Relaxed surfaces of Pb2Te2Si3O12 (P213)

Miller indices refer to the conventional cell with roughly a = 10.3 Å. A slab's termination, or an adsorbate's site, needn't be the most stable one. Unless it was free, the lattice is the bulk crystal's, which may come from another functional.

A (110) slab (96 O, 16 Pb, 24 Si and 16 Te atoms), relaxed in r2SCAN with the first 94 atoms held:
152
Lattice="10.2574 0 0 0 14.5061 0 0 0 31.6427" pbc="T T F"
Pb 0.815 0 11.534
O 1.499 9.323 11.585
O 7.114 13.769 11.719
O 3.112 14.051 11.667
Te 6.105 7.253 11.762
O 3.63 2.424 11.939
O 7.943 6.627 11.874
Si 3.874 12.669 11.987
O 3.898 8.264 12.223
O 9.027 9.869 12.167
Si 9.002 5.464 12.402
O 8.759 1.203 12.451
O 2.815 11.506 12.515
Te 0.976 10.88 12.628
O 8.24 4.082 12.723
O 1.986 4.364 12.67
O 6.627 8.81 12.805
Pb 5.944 3.627 12.855
O 1.231 1.785 12.997
Si 2.434 2.855 13.005
O 7.026 11.327 13.132
Si 7.823 9.876 13.236
O 4.826 12.883 13.328
O 5.741 6.322 13.431
O 0.587 13.176 13.452
O 9.833 6.068 13.641
Te 9.281 2.246 14.008
Pb 1.869 6.269 14.008
Pb 4.314 9.727 14.008
Te 6.65 13.031 14.008
O 3.231 2.751 14.456
O 2.017 9.594 14.463
O 7.443 2.134 14.634
O 8.272 9.542 14.745
Si 10.094 13.489 14.842
O 9.645 0.577 14.939
Pb 3.26 0 14.992
Si 5.292 6.419 15.026
O 4.193 5.182 15.136
O 8.79 12.584 15.112
O 5.553 0.367 15.193
O 4.541 7.809 15.338
Te 8.736 7.253 15.483
O 0.303 7.933 15.631
O 6.064 12.007 15.564
O 1.467 4.73 15.713
Si 6.384 1.606 15.798
Si 1.255 9.274 15.845
O 6.596 6.149 15.93
O 5.431 2.946 16.011
O 0.936 13.379 16.079
Te 3.607 3.627 16.16
O 9.67 3.071 16.304
O 0.425 10.513 16.45
O 9.322 5.697 16.507
O 3.662 12.802 16.531
Si 0.164 4.46 16.617
O 4.516 10.303 16.704
Pb 8.389 10.88 16.651
Si 4.965 11.897 16.801
O 3.143 1.338 16.898
O 2.314 8.746 17.008
O 7.146 1.285 17.18
O 8.36 8.129 17.187
Pb 9.442 1.153 17.635
Pb 6.997 4.61 17.635
Te 4.153 8.634 17.635
Te 1.522 12.354 17.635
O 4.704 4.812 18.001
O 0.613 4.557 18.211
O 5.716 12.21 18.191
O 9.955 12.503 18.315
Si 2.694 1.003 18.406
O 1.897 14.059 18.51
Si 7.563 8.025 18.638
O 6.359 9.094 18.646
O 1.499 2.07 18.838
Pb 0.815 7.253 18.787
O 3.112 6.798 18.92
Te 6.105 0 19.015
O 7.114 6.516 18.972
O 7.943 13.88 19.128
Si 3.874 5.416 19.24
O 3.63 9.677 19.192
O 9.027 2.616 19.42
O 3.898 1.011 19.476
O 8.759 8.456 19.704
Si 9.002 12.717 19.655
O 2.815 4.253 19.768
Te 0.976 3.627 19.881
O 1.986 11.617 19.923
O 8.24 11.335 19.976
O 6.627 1.557 20.058
Pb 5.944 10.88 20.108
Pb 2.708 5.988 7.86
O 1.987 3.684 7.982
Te 9.358 0.03 8.484
O 0.304 1.538 8.47
O 4.691 5.494 8.526
O 0.634 13.267 8.725
Si 1.568 2.512 8.959
O 10.014 10.484 8.984
O 2.715 1.379 9.346
O 8.686 12.801 9.45
Si 10.135 11.974 9.503
O 4.877 3.078 9.616
O 2.747 7.922 9.633
O 8.349 0.881 9.902
Si 4.799 4.708 9.912
Pb 9.884 8.648 10.245
Te 4.311 1.442 10.424
O 1.203 3.128 10.442
Pb 6.827 11.718 10.629
Te 1.56 5.065 10.662
O 4.718 12.118 10.758
O 3.527 4.995 10.879
O 5.998 5.169 10.928
O 0.559 11.934 11.009
O 9.943 5.225 11.108
Si 2.637 8.076 11.203
Si 7.596 0.771 11.382
O 6.347 1.78 11.486
O 1.678 6.819 11.706
O 6.806 4.06 19.937
O 1.219 9.1 20.157
Si 2.468 10.109 20.261
Si 7.766 2.804 20.44
O 4.814 5.654 20.534
O 5.688 13.451 20.634
O 0.87 5.711 20.715
O 8.655 5.884 20.764
O 9.847 13.267 20.884
Te 6.688 5.814 20.981
Pb 1.698 13.667 21.014
O 6.332 7.751 21.201
Te 9.44 9.438 21.218
Pb 4.756 2.232 21.397
Si 9.928 6.171 21.731
O 3.22 9.998 21.741
O 7.876 2.958 22.01
O 10.006 7.802 22.027
Si 5.006 13.412 22.14
O 3.557 12.585 22.193
O 7.843 9.501 22.297
O 4.885 0.395 22.658
Si 6.696 8.367 22.684
O 5.763 12.119 22.918
O 9.82 5.386 23.116
O 5.433 9.342 23.173
Te 4.23 10.849 23.158
O 7.116 7.196 23.661
Pb 7.837 4.892 23.782

A (100) slab (48 O, 8 Pb, 12 Si and 8 Te atoms), relaxed in r2SCAN with the first 38 atoms held:
76
Lattice="10.2574 0 0 0 10.2574 0 0 0 28.1759" pbc="T T F"
Si 7.823 9.002 11.687
O 6.064 1.897 11.826
O 3.662 3.143 11.948
O 3.898 7.146 12.111
O 6.627 7.943 12.136
Pb 4.314 9.442 12.339
O 1.897 5.431 12.459
Te 6.105 6.105 12.5
Si 4.965 2.694 12.779
O 2.017 9.67 12.754
Te 1.522 3.607 13.045
O 7.943 5.741 13.022
O 8.272 9.833 12.991
Pb 8.389 1.869 13.392
O 9.955 4.193 13.421
O 0.425 1.467 13.509
O 5.716 3.898 13.541
O 4.516 1.499 13.838
Si 1.255 0.164 13.958
Si 9.002 5.292 14.218
O 5.741 6.627 14.338
O 4.541 9.027 14.635
O 9.833 6.596 14.667
Pb 1.869 6.997 14.784
O 0.303 9.322 14.755
Te 8.736 8.736 15.131
O 2.314 0.613 15.154
O 1.986 4.704 15.185
O 8.24 4.541 15.422
Si 5.292 7.823 15.397
O 8.36 0.303 15.717
Te 4.153 0.976 15.676
Pb 5.944 4.314 15.837
O 3.63 2.815 16.04
O 6.359 2.017 16.065
O 6.596 8.272 16.228
O 4.193 7.026 16.35
Si 2.434 3.874 16.489
Pb 0.548 1.261 7.585
O 2.703 0.946 7.934
O 5.077 10.026 8.73
O 0.08 3.066 8.836
Si 3.515 0.188 9.074
Pb 2.834 3.525 9.664
O 0.331 0.793 9.791
Te 6.034 1.149 9.945
O 2.612 9.351 9.899
O 3.169 5.62 10.062
O 4.08 1.268 10.257
Si 10.096 2.328 10.274
O 6.927 9.907 10.626
O 9.088 8.377 10.912
O 1.379 7.369 11.034
Te 0.836 9.175 10.958
O 8.746 2.251 11.093
O 1.044 3.102 11.194
Si 2.672 6.384 11.353
Si 7.586 1.255 16.823
O 9.214 8.231 16.982
O 8.879 2.24 17.142
O 1.511 7.38 17.083
Te 9.422 4.047 17.218
O 1.169 3.249 17.264
O 3.33 4.778 17.55
O 6.177 6.397 17.919
Si 0.161 7.457 17.902
O 7.089 0.492 18.114
Te 4.223 6.278 18.23
O 7.646 4.222 18.277
O 9.926 5.921 18.385
Pb 7.423 8.654 18.512
Si 6.742 5.316 19.102
O 10.178 8.195 19.34
O 5.18 4.897 19.446
O 7.555 6.075 20.242
Pb 9.71 6.39 20.591

A (111) slab (96 O, 16 Pb, 24 Si and 16 Te atoms), relaxed in r2SCAN with the first 58 atoms held:
152
Lattice="14.5061 0 0 7.2531 12.5627 0 0 0 27.0175" pbc="T T F"
Pb 0 0 11.257
O 5.184 0.529 11.693
O 7.701 1.044 11.656
O 11.456 4.225 11.693
O 4.307 5.372 11.656
O 9.752 6.147 11.656
O 5.119 7.809 11.693
Si 6.25 1.754 12.031
Si 9.862 4.536 12.031
Si 5.647 6.273 12.031
Te 13.126 3.391 12.243
Te 19.513 9.672 12.243
Te 10.88 12.063 12.243
O 15.61 6.369 12.262
O 12.217 8.422 12.262
O 15.691 10.334 12.262
O 14.961 1.799 12.692
O 8.583 11.269 12.692
O 19.974 12.057 12.692
O 10.143 0.3 12.861
O 2.441 3.629 12.861
O 9.175 8.634 12.861
Te 14.506 8.375 13.132
O 3 1.066 13.213
O 12.083 2.065 13.213
O 6.676 9.431 13.213
Si 11.651 0.473 13.393
Si 1.837 2.236 13.393
Si 8.271 9.854 13.393
O 6.242 2.12 13.599
O 9.549 4.346 13.599
O 5.968 6.097 13.599
Pb 17.149 5.713 13.885
Pb 10.88 7.417 13.885
Pb 15.49 11.995 13.885
O 12.665 4.609 14.342
O 13.63 7.084 14.307
O 16.062 8.262 14.307
O 18.689 8.664 14.342
O 13.826 9.779 14.307
O 12.165 11.853 14.342
Te 7.253 4.188 14.497
O 11.755 0.286 15.037
O 1.623 2.239 15.037
O 15.243 5.037 15.045
Si 13.734 5.596 15.031
Si 17.299 9.096 15.031
O 11.246 9.406 15.045
O 8.381 10.037 15.037
Si 12.485 10.433 15.031
O 17.029 10.683 15.045
Pb 4.779 1.428 15.297
Pb 10.88 3.425 15.297
Pb 6.1 7.71 15.297
Pb 0 0 15.492
O 8.184 2.927 15.65
O 5.696 4.012 15.65
O 7.879 5.624 15.65
Te 0 0 7.515
O 1.656 0.039 8.36
O 13.644 1.414 8.36
O 6.459 11.109 8.36
O 4.347 0.335 8.589
O 12.042 3.597 8.589
O 5.37 8.631 8.589
Te 14.506 8.375 8.811
O 11.107 1.124 9.123
O 8.162 1.529 9.056
O 2.674 2.382 9.123
O 4.496 4.73 9.056
O 9.101 6.304 9.056
O 7.979 9.056 9.123
Si 2.953 0.812 9.175
Si 12.326 2.151 9.175
Si 6.48 9.599 9.175
Pb 7.253 4.188 9.508
Pb 11.525 5.537 9.479
Pb 18.454 7.213 9.479
Pb 13.539 12.376 9.479
O 15.237 6.933 9.686
O 12.892 8.463 9.686
O 15.389 9.729 9.686
O 16.489 4.835 10.199
O 10.449 8.428 10.199
O 16.58 11.863 10.199
Te 9.403 1.262 10.405
Te 3.645 3.789 10.405
Te 8.711 7.512 10.405
O 2.667 0.207 10.715
O 12.993 2.206 10.715
O 6.099 10.149 10.715
O 13.826 4.986 10.802
Si 15.278 5.661 10.837
Si 11.77 9.064 10.837
O 17.782 9.481 10.802
Si 16.471 10.401 10.837
O 11.911 10.659 10.802
O 5.948 2.953 11.02
O 8.974 3.675 11.02
O 6.837 5.935 11.02
O 9.286 0.598 16.111
O 3.128 4.221 16.111
O 9.345 7.743 16.111
Te 15.97 3.341 16.548
Te 9.414 9.624 16.548
Te 18.134 12.16 16.548
O 13.227 6.031 16.599
O 17.176 8.439 16.599
O 13.115 10.655 16.599
O 6.771 0.85 16.752
Si 8.211 1.693 16.768
Si 4.614 4.605 16.768
O 10.385 5.439 16.752
O 4.604 6.274 16.752
Si 8.934 6.264 16.768
Pb 14.506 8.375 17.035
O 14.113 1.788 17.132
O 20.408 11.328 17.132
O 8.998 12.009 17.132
O 4.258 0.018 17.433
O 12.362 3.678 17.433
O 5.139 8.867 17.433
O 11.476 1.197 17.462
O 2.552 2.025 17.462
O 7.731 9.34 17.462
Si 2.699 0.437 17.986
Si 12.778 2.119 17.986
Te 12.086 5.463 18.027
Te 18.238 7.735 18.027
Si 6.281 10.007 17.986
Te 13.194 11.927 18.027
O 8.715 2.156 18.198
O 4.763 3.937 18.198
O 8.281 6.469 18.198
O 15.866 6.881 18.409
O 12.532 7.945 18.409
O 15.121 10.3 18.409
Si 15.372 5.502 18.989
Si 11.585 9.062 18.989
Si 16.562 10.562 18.989
O 13.817 5.286 19.148
O 17.526 9.323 19.148
O 12.175 10.516 19.148
O 16.363 4.373 19.372
O 10.111 8.768 19.372
O 17.044 11.985 19.372
O 2.829 0.662 19.548
O 12.518 2.119 19.548
O 6.412 9.782 19.548
Pb 10.229 1.663 19.801
Pb 3.579 2.873 19.801
Pb 7.951 8.027 19.801
